Relaxed structures: amorphous SiO2/HfO2 with an oxide layer of 50% Li and 50% Rb

Each slab has the added oxide between SiO2 below and HfO2 above. Learned potentials melted, quenched and relaxed it. DFT then relaxed only its middle, for up to 12 steps.

A slab (Hf24Li4O100Rb4Si24), relaxed in r2SCAN:
156
Lattice="10.5 0 0 0 10.5 0 0 0 28" pbc="T T F"
O 2.559 4.74 5.003
O 4.433 6.752 5.017
O 5.259 4.156 5.073
O 10.474 4.151 5.34
O 2.59 8.597 5.45
Si 4.066 5.213 5.451
O 5.133 9.379 5.513
O 5.955 1.586 5.558
O 10.284 9.016 5.728
O 7.864 3.404 5.751
Si 6.244 3.152 5.937
Si 4.122 8.143 5.856
Si 1.242 4.993 5.955
O 0.971 6.608 5.986
O 7.634 10.082 6.014
Si 6.064 0.06 6.171
Si 1.165 8.214 6.158
Si 9.262 3.897 6.415
Si 8.955 9.348 6.654
O 3.843 5.244 7.05
O 9.126 5.378 7.057
O 8.441 7.936 7.228
O 5.896 3.523 7.483
O 1.379 4.453 7.507
O 4.256 7.725 7.455
O 9.848 2.943 7.63
O 5.434 0.229 7.671
O 1.408 8.662 7.691
O 6.817 6.023 7.831
Si 8.358 6.497 7.907
O 9.446 10.3 7.868
Si 3.867 6.323 8.244
Si 6.134 4.733 8.545
Si 0.545 3.571 8.604
O 2.613 6.761 9.136
Si 5.035 0.228 9.184
O 4.859 5.502 9.249
O 3.431 0.214 9.315
Si 1.632 8.049 9.253
Si 8.958 0.256 9.365
O 7.979 1.544 9.508
O 1.258 2.461 9.485
O 8.648 6.431 9.479
O 5.396 1.746 9.585
O 0.083 4.725 9.604
O 6.896 3.952 9.767
O 5.765 9.453 9.911
O 0.342 7.403 10.03
O 8.322 9.458 10.072
Si 6.743 2.375 10.181
O 10.238 0.561 10.306
Si 9.968 6.015 10.32
O 2.072 9.085 10.478
Si 2.912 10.489 10.838
Si 0.631 1.822 10.864
Si 6.992 9.151 10.983
Li 0.034 9.162 11.288
O 1.876 1.025 11.524
O 4.252 0.201 11.741
O 6.401 2.197 11.749
O 7.223 7.779 11.732
O 10.329 2.85 11.772
O 9.696 5.558 11.825
Rb 5.822 5.443 12.052
O 6.792 10.264 12.153
Si 5.624 0.864 12.405
Si 9.976 4.183 12.849
O 9.985 9.028 12.962
O 8.575 3.856 13.548
Hf 8.271 7.692 13.628
O 0.716 4.392 13.785
O 5.351 1.186 13.911
O 5.569 3.916 14.084
Rb 8.581 0.9 14.235
O 1.936 8.433 14.261
Si 0.331 8.481 14.298
O 7.202 6.262 14.389
O 10.035 7.039 14.397
Rb 3.225 5.301 14.811
Si 5.325 2.544 14.877
O 7.64 8.833 15.01
Hf 7.398 4.422 15.314
Li 10.459 5.476 15.298
Rb 1.03 1.958 15.393
O 4.742 8.048 15.406
O 10.318 9.377 15.537
O 3.896 2.538 15.603
O 6.683 2.461 15.785
Hf 2.967 8.6 16.087
O 9.072 4.69 16.319
Hf 6.474 7.58 16.359
O 2.248 10.366 16.553
O 6.206 5.468 16.679
O 1.997 6.925 16.705
Li 6.832 0.532 16.83
O 8.815 0.597 17.047
O 4.995 0.251 17.108
O 8.528 7.147 17.171
Hf 9.207 9.066 17.174
Hf 3.893 1.945 17.568
O 7.054 9.201 17.605
O 2.001 2.026 17.869
O 5.286 7.539 18.024
O 4.859 3.534 18.249
Hf 8.811 5.385 18.289
O 0.385 8.833 18.293
O 8.254 3.429 18.436
O 3.088 8.773 18.364
Hf 1.749 0.05 18.532
Hf 5.236 5.496 18.571
Hf 1.748 7.164 18.643
Hf 8.716 1.6 18.745
Hf 5.229 9.551 18.662
O 0.064 6.029 19.061
O 3.686 0.606 19.226
O 0.016 0.884 19.249
O 6.889 0.936 19.206
O 7.08 5.85 19.241
O 3.386 6.052 19.188
Li 6.135 2.798 19.404
O 1.787 4.627 20.849
O 5.288 4.627 20.849
O 8.789 4.627 20.848
O 1.788 9.876 20.851
O 5.287 9.876 20.851
O 8.79 9.876 20.851
O 1.788 1.901 21.043
O 5.288 1.902 21.045
O 8.786 1.902 21.043
O 1.787 7.153 21.041
O 5.288 7.153 21.044
O 8.787 7.152 21.043
Hf 0.036 0.787 21.333
Hf 3.537 0.787 21.334
Hf 7.037 0.787 21.334
Hf 0.037 6.037 21.331
Hf 3.537 6.038 21.331
Hf 7.037 6.038 21.332
Hf 1.788 3.373 22.432
Hf 5.288 3.373 22.432
Hf 8.787 3.374 22.432
Hf 1.788 8.623 22.433
Hf 5.288 8.623 22.434
Hf 8.789 8.623 22.434
O 0.036 4.668 22.806
O 3.537 4.667 22.806
O 7.039 4.667 22.805
O 0.038 9.918 22.808
O 3.537 9.917 22.809
O 7.037 9.916 22.808
O 0.037 2.226 22.855
O 3.538 2.226 22.858
O 7.037 2.225 22.861
O 0.038 7.475 22.857
O 3.537 7.475 22.858
O 7.038 7.475 22.859

A slab (Hf24Li4O100Rb4Si24), relaxed in r2SCAN:
156
Lattice="10.5 0 0 0 10.5 0 0 0 28" pbc="T T F"
O 4.519 5.859 5.183
O 6.736 7.377 5.322
O 4.384 8.617 5.285
O 4.951 3.143 5.518
O 5.227 0.574 5.72
O 8.844 5.83 5.661
Si 5.155 7.275 5.706
O 8.979 3.137 5.859
O 2.621 10.382 5.972
O 0.638 4.596 6.117
Si 4.517 4.554 6.174
Si 4.161 9.939 6.192
Si 8.043 7.101 6.257
O 9.036 8.365 6.319
O 8.569 0.456 6.366
O 1.422 2.11 6.427
Si 9.541 4.578 6.376
Si 5.426 1.963 6.535
Si 8.461 1.982 6.881
O 3.075 4.313 6.868
Si 1.598 0.597 7.008
Si 1.624 3.633 6.981
O 6.899 2.22 7.1
Si 9.264 9.726 7.156
O 0.322 10.137 7.2
O 5.689 4.797 7.281
O 5.017 7.252 7.333
O 7.51 6.721 7.755
O 4.37 9.854 7.831
O 4.508 1.939 7.889
O 9.303 4.631 8.01
Si 6.006 6.187 8.053
O 9.339 2.092 8.263
O 2.257 0.732 8.486
O 1.1 3.578 8.534
O 8.564 9.489 8.623
Si 3.866 0.668 8.672
Si 10.008 3.449 8.895
O 5.889 6.1 9.649
Rb 7.185 1.098 9.956
Rb 1.503 8.167 10.001
Li 8.051 8.46 9.961
O 4.19 0.575 10.246
O 9.682 3.635 10.427
O 6.088 3.684 10.962
Si 5.7 5.192 11.053
O 1.317 5.028 11.166
O 1.895 1.369 11.266
O 4.101 5.604 11.375
O 8.084 9.245 11.603
Si 3.292 0.568 11.659
Si 10.442 4.33 11.706
O 9.734 0.752 12.128
Si 2.689 5.254 12.119
O 2.991 9.559 12.124
O 6.72 5.978 12.186
O 0.286 8.921 12.311
Si 0.682 1.499 12.395
O 9.361 5.351 12.355
Si 9.343 9.648 12.471
O 0.22 3.042 12.637
O 4.329 1.169 12.802
O 2.878 3.805 12.844
Rb 7.344 2.192 12.987
O 2.194 6.41 13.105
Si 7.991 5.701 13.195
Rb 5.625 8.394 13.323
O 1.415 0.823 13.633
Hf 1.708 9.209 13.778
O 8.983 9.421 14.096
O 7.694 4.513 14.248
O 8.216 6.997 14.181
Si 4.289 1.143 14.449
Si 2.817 3.823 14.471
O 0.322 7.478 14.614
O 3.079 8.026 14.813
O 3.668 5.109 14.939
Si 9.312 8.013 14.885
O 5.846 1.069 14.993
O 3.482 2.441 14.971
O 1.305 4.244 14.986
O 3.515 10.373 15.053
Hf 1.992 6.331 15.212
Li 1.7 1.122 15.453
O 0.833 9.869 15.491
Hf 7.814 4.41 16.252
Li 4.657 5.169 16.43
O 6.027 3.661 16.549
O 9.133 8.236 16.547
Si 6.082 0.572 16.584
O 9.572 5.535 16.552
Hf 3.734 8.848 16.594
O 5.708 9.494 16.608
O 4.799 7.125 16.681
O 1.498 2.319 16.863
O 9.083 2.974 16.852
O 1.85 7.707 16.918
O 7.604 0.612 17.191
Hf 0.459 4.04 17.187
O 2.126 5.239 17.158
Hf 0.508 9.302 17.287
Li 7.471 9.113 17.409
O 5.001 1.335 17.467
O 7.313 5.697 17.767
O 2.403 10.127 17.762
O 10.353 0.322 18.349
Hf 9.034 6.648 18.333
Hf 8.864 1.703 18.442
Hf 5.329 3.098 18.361
O 4.684 5.017 18.417
Hf 1.906 1.439 18.538
Hf 5.537 6.763 18.487
Hf 1.896 6.58 18.597
O 0.144 5.416 18.792
O 3.669 7.784 18.932
O 7.304 7.927 18.928
O 0.196 7.951 18.904
O 0.172 2.771 18.982
O 7.225 2.802 19.04
O 3.441 2.666 19.05
O 1.91 6.746 20.636
O 5.404 6.741 20.64
O 8.902 6.742 20.637
O 1.914 1.49 20.661
O 5.406 1.488 20.662
O 8.901 1.487 20.663
O 1.91 4.016 20.846
O 1.913 9.273 20.834
O 5.415 9.271 20.837
O 8.91 9.271 20.835
O 5.406 4.014 20.856
O 8.906 4.013 20.852
Hf 0.159 2.902 21.143
Hf 3.658 2.898 21.148
Hf 7.155 2.9 21.149
Hf 0.161 8.156 21.114
Hf 3.662 8.154 21.116
Hf 7.161 8.153 21.118
Hf 1.913 0.232 22.238
Hf 5.413 0.232 22.241
Hf 8.911 0.232 22.24
Hf 1.91 5.494 22.225
Hf 5.406 5.494 22.232
Hf 8.908 5.494 22.227
O 0.16 1.527 22.613
O 3.66 1.526 22.622
O 7.155 1.528 22.624
O 0.157 6.786 22.586
O 3.655 6.786 22.593
O 7.155 6.786 22.595
O 0.16 4.346 22.661
O 3.655 4.344 22.668
O 7.158 4.347 22.667
O 0.162 9.584 22.652
O 3.664 9.582 22.652
O 7.165 9.583 22.658

A slab (Hf24Li4O100Rb4Si24), relaxed in r2SCAN:
156
Lattice="10.5 0 0 0 10.5 0 0 0 28" pbc="T T F"
O 7.79 6.24 5.068
O 4.939 6.402 5.12
O 10.41 6.859 5.059
O 6.233 4.165 5.293
O 9.533 4.225 5.399
O 2.525 7.428 5.443
O 0.733 9.463 5.43
O 2.498 0.951 5.608
Si 6.339 5.727 5.623
O 10.414 1.648 5.715
O 7.831 2.153 5.69
Si 9.263 5.832 5.651
Si 0.988 7.881 5.779
O 5.089 1.95 5.852
Si 1.001 0.464 6.056
Si 9.294 2.764 6.124
Si 6.422 2.822 6.161
Si 3.802 6.824 6.235
Si 3.625 1.691 6.52
O 2.949 3.075 7.007
O 6.349 5.993 7.23
O 4.55 7.909 7.2
O 3.467 5.588 7.269
O 9.305 6.053 7.275
O 0.857 7.606 7.381
O 1.061 4.887 7.618
O 0.977 0.293 7.662
O 9.174 3.035 7.748
O 6.599 3.22 7.748
O 7.126 8.416 7.705
O 3.947 0.714 7.753
Si 2.572 4.368 7.881
Si 5.906 7.375 7.935
Si 0.24 6.236 8.011
O 9.079 9.995 8.394
O 6.504 0.295 8.498
Si 7.905 3.385 8.725
Si 7.565 9.588 8.724
Si 4.952 0.51 9.012
Si 0.106 10.305 8.956
O 2.983 4.031 9.374
O 5.626 6.95 9.44
O 7.402 4.826 9.451
O 0.268 6.201 9.597
O 0.648 8.95 9.711
O 4.387 9.671 9.757
O 0.204 0.943 10.097
O 5.014 1.687 10.123
O 8.379 2.699 10.123
Si 6.298 5.699 10.239
O 7.401 9.089 10.284
Si 3.471 4.347 10.875
O 5 4.955 10.86
Si 0.705 5.708 11.075
O 7.14 6.606 11.329
Si 0.939 8.646 11.29
Si 4.007 9.405 11.313
O 10.3 4.38 11.352
O 2.276 5.353 11.393
Si 9.08 3.233 11.499
Si 6.831 8.227 11.518
O 2.559 8.724 11.518
Si 0.373 0.901 11.758
Si 4.686 1.809 11.755
O 3.572 3.034 11.775
O 0.473 7.157 11.844
O 5.179 8.351 11.855
O 4.171 0.275 12.141
O 0.088 9.761 12.119
O 9.615 1.884 12.24
O 1.687 1.321 12.431
O 8.156 3.951 12.605
O 5.802 2.171 12.791
Li 7.857 5.877 12.99
O 7.375 8.573 12.978
Li 6.389 3.738 13.515
O 6.046 5.821 13.945
Hf 5.835 7.676 14.17
Hf 9.126 3.911 14.503
O 9.009 5.782 14.5
Rb 7.008 0.585 14.745
Rb 9.867 8.317 14.66
Rb 2.504 1.188 14.902
O 4.157 8.111 15.101
O 7.438 3.279 15.24
O 0.097 2.888 15.334
Rb 3.581 5.038 15.311
Li 7.258 5.825 15.639
O 7.089 7.828 15.647
O 5.984 4.885 17.02
O 9.1 4.549 17.111
Hf 3.796 8.458 17.062
O 8.853 9.534 17.095
O 2.203 9.692 17.068
O 5.491 9.828 17.123
O 1.846 4.132 17.162
Hf 0.13 3.074 17.327
Hf 7.265 3.306 17.285
O 2.641 6.896 17.461
Hf 7.081 8.524 17.528
O 6.067 1.859 17.613
O 8.781 1.968 17.743
O 5.311 7.402 17.924
Li 0.976 8.165 17.925
O 0.618 1.294 18.09
O 7.666 6.85 18.514
Hf 9.255 0.189 18.6
Hf 2.006 5.399 18.622
O 0.282 6.607 18.561
O 3.616 1.452 18.67
Hf 2.129 0.188 18.8
Hf 5.322 0.519 18.8
Hf 5.709 5.676 18.786
Hf 9.183 5.61 18.883
O 0.255 4.108 19.196
O 7.332 4.268 19.186
O 3.904 4.85 19.182
O 3.828 9.392 19.154
O 0.348 9.504 19.204
O 7.313 9.883 19.16
O 2.092 2.409 20.778
O 5.59 2.408 20.778
O 9.091 2.409 20.779
O 2.089 7.659 20.779
O 5.591 7.659 20.781
O 9.091 7.659 20.781
O 2.094 4.934 20.971
O 5.59 4.933 20.975
O 9.092 4.932 20.978
O 2.092 10.184 20.974
O 5.593 10.183 20.974
O 9.091 10.183 20.979
Hf 0.343 3.82 21.262
Hf 3.842 3.819 21.263
Hf 7.34 3.82 21.263
Hf 0.342 9.069 21.266
Hf 3.841 9.071 21.263
Hf 7.341 9.069 21.268
Hf 2.093 1.156 22.361
Hf 5.592 1.154 22.362
Hf 9.091 1.155 22.363
Hf 2.093 6.404 22.361
Hf 5.591 6.404 22.364
Hf 9.092 6.404 22.364
O 0.342 2.446 22.732
O 3.841 2.448 22.734
O 7.337 2.447 22.734
O 0.342 7.694 22.736
O 3.838 7.698 22.733
O 7.341 7.697 22.739
O 0.342 0.007 22.788
O 3.843 0.008 22.788
O 7.341 0.007 22.793
O 0.345 5.255 22.787
O 3.842 5.257 22.79
O 7.34 5.258 22.788

A slab (Hf24Li4O100Rb4Si24), relaxed in r2SCAN:
156
Lattice="10.5 0 0 0 10.5 0 0 0 28" pbc="T T F"
O 8.519 3.264 5.137
O 7.074 5.351 5.066
O 4.987 6.878 5.226
O 9.658 9.838 5.257
O 0.181 1.954 5.405
O 0.359 4.674 5.417
O 10.15 7.222 5.428
O 5.812 2.971 5.504
O 3.707 4.437 5.54
O 2.232 6.563 5.496
O 7.643 7.976 5.506
Si 7.146 3.866 5.734
Si 6.57 6.749 5.716
Si 9.993 3.36 5.828
Si 3.713 6.039 5.888
Si 9.18 8.419 5.933
Si 0.732 6.16 5.997
Si 0.029 0.477 6.057
O 3.584 1.677 6.149
Si 4.358 3.107 6.238
O 1.559 10.446 6.265
Si 2.772 0.63 7.107
O 6.54 6.491 7.304
O 9.819 3.483 7.44
O 7.267 3.893 7.359
O 9.779 0.637 7.501
O 3.912 6.239 7.492
O 0.684 6.24 7.627
O 9.44 8.628 7.552
O 3.672 9.899 7.709
O 4.418 3.445 7.808
O 2.139 1.494 8.335
Si 8.556 4.02 8.314
Si 5.299 6.483 8.316
O 8.817 5.601 8.637
Si 9.726 9.904 8.578
O 5.109 7.983 8.856
Si 10.358 5.995 8.976
O 2.32 8.05 9.015
Si 3.752 8.85 9.034
Si 4.707 3.856 9.318
O 5.383 5.319 9.439
O 8.424 10.223 9.448
O 0.503 9.818 9.556
O 8.384 3.298 9.732
Si 2.534 2.152 9.772
O 3.175 3.656 9.85
O 0.571 4.811 9.825
O 10.415 7.308 9.907
O 5.639 2.727 9.989
Si 1.109 8.379 10.047
O 3.622 1.185 10.484
O 3.851 9.168 10.636
O 6.219 0.265 10.68
O 1.207 2.393 10.707
Si 5.177 1.454 10.902
Si 7.824 10.494 10.934
Si 0.8 3.951 11.159
Si 8.427 3.064 11.341
O 8.511 1.441 11.479
O 1.539 8.506 11.588
Li 0.144 1.011 11.686
O 9.851 3.712 11.886
O 3.48 6.793 11.851
O 8.183 9.357 11.935
Si 3.164 8.432 11.967
O 7.178 3.721 12.13
O 4.643 4.458 12.189
O 1.886 4.616 12.167
O 5.243 1.931 12.451
Si 3.336 5.361 12.611
Si 5.738 3.445 12.878
Li 9.483 9.484 13.172
O 3.548 9.079 13.331
O 0.208 0.618 13.415
Rb 6.252 8.026 13.398
O 3.344 5.478 14.189
O 8.431 2.826 14.526
O 5.699 3.498 14.475
Rb 3.382 1.154 14.582
Hf 9.437 1.16 14.764
O 8.604 9.877 14.804
Rb 0.339 4.611 14.867
Rb 1.443 8.865 15.577
O 7.565 7.676 15.789
Hf 7.106 3.244 16.011
O 2.726 3.482 16.128
Hf 3.938 5.077 16.111
O 7.199 1.142 16.38
O 10.38 1.342 16.432
O 5.959 5.318 16.38
O 2.77 6.595 16.545
O 8.561 4.579 16.59
Hf 7.801 9.483 16.605
Hf 7.56 6.288 17.159
O 5.855 9.558 17.213
O 9.698 6.563 17.485
O 3.723 1.358 17.612
O 9.567 9.594 17.617
O 5.93 2.987 17.691
Hf 5.82 1.046 18.036
Hf 2.64 2.929 18.024
O 0.656 3.042 18.287
O 3.542 4.715 18.268
Hf 9.804 1.208 18.361
Hf 9.69 4.495 18.435
O 7.655 7.993 18.43
O 8.6 2.844 18.517
Hf 2.583 6.658 18.515
O 1.394 8.27 18.465
O 4.481 7.288 18.752
Hf 9.97 8.007 18.769
Li 2.655 10.241 18.804
O 7.651 0.318 19.025
O 7.915 5.37 19.125
Hf 5.818 8.62 19.058
O 0.919 0.429 19.183
Li 6.923 3.622 19.158
O 0.894 5.612 19.167
O 4.624 10.282 19.253
O 2.679 1.723 20.744
O 6.184 1.72 20.744
O 9.681 1.723 20.747
O 2.678 6.974 20.746
O 6.183 6.97 20.741
O 9.684 6.971 20.741
O 2.682 4.444 20.941
O 6.182 4.443 20.934
O 9.683 4.443 20.943
O 2.681 9.695 20.943
O 6.183 9.692 20.937
O 9.681 9.694 20.938
Hf 0.93 0.31 21.23
Hf 4.432 0.307 21.226
Hf 7.932 0.309 21.228
Hf 0.932 5.559 21.229
Hf 4.432 5.558 21.225
Hf 7.932 5.557 21.224
Hf 2.682 2.971 22.33
Hf 6.182 2.972 22.327
Hf 9.681 2.972 22.333
Hf 2.681 8.222 22.331
Hf 6.182 8.22 22.327
Hf 9.681 8.221 22.327
O 0.931 1.677 22.704
O 4.431 1.675 22.698
O 7.932 1.677 22.703
O 0.929 6.927 22.704
O 4.434 6.924 22.699
O 7.933 6.926 22.697
O 0.932 4.12 22.757
O 4.433 4.117 22.752
O 7.928 4.12 22.754
O 0.929 9.369 22.755
O 4.433 9.366 22.753
O 7.93 9.368 22.754

A slab (Hf24Li4O100Rb4Si24), relaxed in r2SCAN:
156
Lattice="10.5 0 0 0 10.5 0 0 0 28" pbc="T T F"
O 1.726 0.815 5.04
O 8.563 4.352 5.093
O 4.494 1.259 5.238
O 8.873 7.211 5.173
O 9.904 9.843 5.161
O 7.326 1.817 5.364
O 9.898 2.016 5.398
O 2.766 3.223 5.421
O 5.592 3.574 5.645
Si 0.227 0.651 5.702
Si 2.967 1.622 5.732
Si 8.208 5.837 5.749
O 6.58 5.995 5.702
Si 8.563 2.838 5.779
Si 5.797 2.002 5.906
O 1.761 5.754 5.925
Si 9.53 8.482 5.988
Si 2.728 4.519 6.374
Si 5.654 4.928 6.51
O 0.451 7.987 6.542
O 4.114 5.325 6.636
Si 1.43 6.865 7.076
O 8.553 8.902 7.202
O 0.432 0.506 7.317
O 2.876 1.287 7.326
O 8.64 5.703 7.32
O 8.455 3.114 7.393
O 5.712 1.647 7.477
O 2.737 7.598 7.707
O 2.188 3.916 7.79
O 6.353 4.644 7.956
Si 7.969 4.474 8.167
Si 1.719 0.686 8.301
O 0.811 6.047 8.329
O 6.681 10.021 8.619
Si 8.082 9.222 8.699
Si 5.977 0.951 8.917
O 2.2 9.783 8.918
Si 1.617 4.824 8.99
Si 2.789 8.329 9.165
Li 4.689 4.734 9.325
O 7.898 7.798 9.467
O 1.411 1.592 9.598
O 9.129 10.111 9.554
O 8.348 4.447 9.702
O 4.325 8.22 9.704
O 4.627 0.59 9.768
O 6.755 2.027 9.829
O 2.912 5.404 9.823
O 0.633 4.109 9.998
O 1.906 7.65 10.384
O 4.843 3.687 10.679
Si 6.027 2.771 11.129
Si 2.558 6.351 11.143
Si 7.886 7.628 11.097
Si 1.392 1.277 11.209
Si 9.203 10.25 11.21
Si 8.311 4.588 11.331
Si 4.803 8.115 11.273
Si 4.378 0.53 11.383
O 0.271 0.176 11.532
O 6.33 7.787 11.477
Si 0.691 4.112 11.619
O 8.226 6.156 11.602
O 2.838 0.798 11.693
O 8.956 8.668 11.71
O 8.176 0.669 11.908
O 7.176 3.625 11.929
O 3.88 6.896 11.908
O 4.566 9.533 11.992
O 5.436 1.538 12.101
O 1.235 2.669 12.064
O 9.675 4.186 12.108
O 1.578 5.429 12.053
Li 7.049 0.781 13.431
Rb 9.655 9.075 14.636
Rb 9.496 2.484 14.719
Li 2.258 2.484 14.849
Rb 4.264 5.699 14.829
Rb 3.959 9.386 15.049
O 7.496 0.72 15.119
O 6.945 7.529 15.102
Li 0.896 5.849 15.226
O 1.641 4.153 15.317
O 2.016 0.808 15.469
O 1.95 7.337 15.462
Hf 7.114 7.595 16.941
O 8.417 9.293 16.948
Hf 7.204 0.59 16.996
O 5.655 2.376 17.135
O 8.146 2.582 17.121
O 8.1 5.691 17.119
O 5.6 5.822 17.149
O 0.24 5.886 17.091
O 5.837 9.435 17.101
O 0.249 2.334 17.157
Hf 1.42 4.101 17.289
O 0.732 9.36 17.303
Hf 1.625 0.782 17.365
Hf 1.636 7.447 17.361
Hf 6.93 4.117 17.659
O 2.753 2.686 17.837
O 2.72 5.548 17.89
O 3.45 7.932 18.126
O 3.393 0.314 18.26
O 8.469 0.579 18.696
Hf 4.468 2.164 18.684
Hf 9.45 5.88 18.732
Hf 4.443 6.067 18.717
Hf 9.614 9.321 18.659
Hf 4.718 9.379 18.75
Hf 9.475 2.351 18.751
O 8.463 7.622 18.806
O 0.339 4.12 19.147
O 5.388 4.112 19.14
O 5.749 0.632 19.241
O 0.436 0.691 19.209
O 8.231 4.133 19.158
O 0.46 7.539 19.186
O 5.726 7.608 19.228
O 4.479 2.366 20.858
O 9.729 2.366 20.852
O 4.476 5.869 20.859
O 9.727 5.867 20.854
O 4.475 9.367 20.859
O 9.726 9.366 20.853
O 1.757 2.367 21.052
O 7.006 2.368 21.056
O 1.755 5.867 21.052
O 7.004 5.87 21.056
O 1.754 9.367 21.053
O 7.003 9.368 21.056
Hf 0.643 0.617 21.336
Hf 5.892 0.618 21.344
Hf 0.644 4.115 21.337
Hf 5.894 4.118 21.342
Hf 0.642 7.617 21.337
Hf 5.89 7.618 21.346
Hf 3.229 2.366 22.442
Hf 8.481 2.367 22.44
Hf 3.227 5.866 22.443
Hf 8.48 5.867 22.44
Hf 3.226 9.366 22.443
Hf 8.479 9.367 22.44
O 4.523 0.617 22.816
O 9.774 0.618 22.808
O 4.524 4.116 22.813
O 9.775 4.115 22.808
O 4.522 7.617 22.818
O 9.775 7.617 22.811
O 2.082 0.618 22.866
O 7.334 0.618 22.869
O 2.083 4.117 22.867
O 7.336 4.12 22.868
O 2.082 7.617 22.865
O 7.335 7.619 22.869

A slab (Hf24Li4O100Rb4Si24), relaxed in r2SCAN:
156
Lattice="10.5 0 0 0 10.5 0 0 0 28" pbc="T T F"
O 9.453 1.031 5.101
O 2.692 1.472 5.113
O 0.976 9.902 5.092
O 3.265 4.152 5.335
O 9.105 8.671 5.299
O 3.424 9.337 5.286
O 4.354 6.725 5.359
O 8.498 3.562 5.482
Si 9.963 10.041 5.612
O 0.69 3.065 5.731
Si 2.359 10.477 5.707
O 5.934 4.643 5.77
O 8.193 6.123 5.826
Si 9.647 2.476 5.895
Si 2.338 2.895 5.863
Si 4.397 5.188 5.973
Si 4.208 8.184 6.106
Si 7.524 4.675 6.21
Si 8.807 7.499 6.432
O 5.645 8.907 6.384
O 9.979 10.101 7.234
O 2.252 0.192 7.34
O 10.143 7.243 7.295
O 2.799 2.696 7.42
O 9.347 2.107 7.458
O 3.961 5.355 7.542
O 3.351 7.867 7.459
O 7.769 8.031 7.539
O 7.481 0.161 7.586
Si 6.704 9.219 7.569
O 7.533 4.379 7.797
Si 9.003 0.622 8.016
Si 2.952 1.328 8.284
Li 5.774 3.963 8.311
Si 3.072 6.487 8.294
Li 9.06 3.675 8.445
O 1.5 6.109 8.427
O 4.458 0.77 8.548
Si 0.133 6.859 8.763
O 5.942 9.197 9.022
O 9.692 5.66 9.418
O 9.127 0.778 9.607
O 4.914 3.2 9.615
O 2.211 1.216 9.744
O 0.28 8.134 9.682
Si 5.002 10.334 9.739
O 3.673 6.641 9.8
O 7.39 2.667 10.334
O 9.782 3.272 10.331
Rb 6.583 6.832 10.275
O 3.721 9.66 10.451
Si 5.789 2.473 10.682
Si 9.252 4.75 10.662
O 5.751 0.809 10.777
Si 8.768 1.903 10.771
Si 2.535 0.168 11.006
Si 0.59 8.276 11.331
Si 3.26 6.561 11.409
O 1.273 9.767 11.424
O 1.759 7.112 11.56
O 8.191 5.167 11.666
O 3.379 4.967 11.81
O 9.774 8.031 12.125
O 5.423 3.067 12.176
O 3.091 0.99 12.272
O 8.934 1.503 12.253
O 4.318 7.342 12.346
Si 4.42 4.192 12.81
Li 8.648 6.717 12.857
O 6.897 7.437 12.879
Rb 0.588 2.803 13.25
O 5.329 5.305 13.545
Si 5.524 6.975 13.482
Rb 8.265 9.729 13.72
O 9.568 5.511 13.924
O 3.569 3.418 13.957
Hf 3.586 1.41 14.163
Rb 7.569 3.681 14.335
Si 0.184 5.879 14.943
O 1.937 0.842 14.978
O 5.263 0.997 15.035
O 0.855 7.364 15.012
O 5.253 7.48 14.983
O 1.245 4.627 15.09
Li 3.093 4.97 15.264
O 7.757 1.936 16.542
O 10.263 5.833 16.627
O 7.651 6.404 16.578
O 10.451 2.443 16.65
O 7.401 9.435 16.707
O 2.508 2.614 16.835
Hf 6.069 7.685 16.818
O 4.887 9.472 16.783
Hf 6.101 0.708 16.878
Hf 1.265 0.898 16.881
O 2.402 5.96 16.891
O 1.998 9.419 16.929
Hf 1.125 7.607 17.003
Hf 0.96 4.144 17.149
O 5.235 5.553 17.079
O 5.377 2.832 17.171
O 9.968 0.358 17.906
Si 5.804 4.239 17.856
Hf 8.885 2.218 18.068
Hf 8.72 6.036 18.126
O 9.917 7.872 18.064
Hf 3.585 9.447 18.298
O 9.772 4.148 18.359
O 4.706 7.679 18.428
Hf 8.569 9.418 18.353
O 4.711 0.731 18.46
Hf 3.664 2.459 18.461
Hf 3.616 5.989 18.464
O 7.259 4.306 18.565
O 2.201 0.812 18.738
O 7.462 0.69 18.795
O 2.142 4.215 18.832
O 2.209 7.654 18.825
O 7.409 7.691 18.808
O 4.682 4.227 19.057
O 3.305 2.462 20.464
O 8.556 2.462 20.466
O 3.304 5.956 20.462
O 8.554 5.958 20.467
O 3.303 9.461 20.459
O 8.552 9.459 20.465
O 0.777 2.465 20.66
O 6.027 2.457 20.654
O 0.775 5.96 20.658
O 6.026 5.954 20.659
O 0.775 9.461 20.66
O 6.025 9.456 20.656
Hf 1.891 0.712 20.946
Hf 7.142 0.707 20.947
Hf 1.894 4.213 20.948
Hf 7.144 4.206 20.947
Hf 1.889 7.71 20.944
Hf 7.14 7.706 20.948
Hf 4.559 2.456 22.047
Hf 4.556 5.954 22.048
Hf 4.553 9.455 22.045
Hf 9.804 9.459 22.05
Hf 9.807 2.461 22.051
Hf 9.807 5.958 22.051
O 3.261 0.707 22.419
O 8.51 0.71 22.422
O 3.264 4.21 22.423
O 8.513 4.21 22.424
O 3.259 7.711 22.415
O 8.509 7.712 22.422
O 0.452 0.711 22.471
O 5.703 0.706 22.469
O 0.455 4.212 22.477
O 5.706 4.203 22.473
O 0.451 7.708 22.473
O 5.7 7.704 22.471
